Relaxed surfaces of HoTaC2 (R-3m)

Miller indices refer to the conventional cell with roughly a = 3.3 Å, c = 16.6 Å. A slab's termination, or an adsorbate's site, needn't be the most stable one. Unless it was free, the lattice is the bulk crystal's, which may come from another functional.

A (10-14) slab (14 C, 7 Ho and 7 Ta atoms), relaxed in r2SCAN:
28
Lattice="3.2845 0 0 0 6.724 0 0 0 29.6292" pbc="T T F"
Ho 1.642 1.889 7.688
C 0 3.789 7.726
C 0 0.068 7.868
Ta 1.642 5.272 7.983
C 1.642 5.338 10.029
Ta 0 0.211 10.135
Ho 0 3.484 10.143
C 1.642 1.694 10.161
C 0 0.229 12.351
Ta 1.642 1.769 12.489
Ho 1.642 5.128 12.468
C 0 3.305 12.561
C 1.642 1.823 14.704
Ho 0 0 14.815
Ta 0 3.362 14.815
C 1.642 4.901 14.926
C 0 3.419 17.068
Ta 1.642 4.955 17.14
Ho 1.642 1.596 17.161
C 0 6.495 17.278
Ho 0 3.24 19.486
C 1.642 5.03 19.468
Ta 0 6.513 19.494
C 1.642 1.386 19.6
Ta 1.642 1.452 21.646
C 0 6.656 21.761
C 0 2.935 21.903
Ho 1.642 4.835 21.941
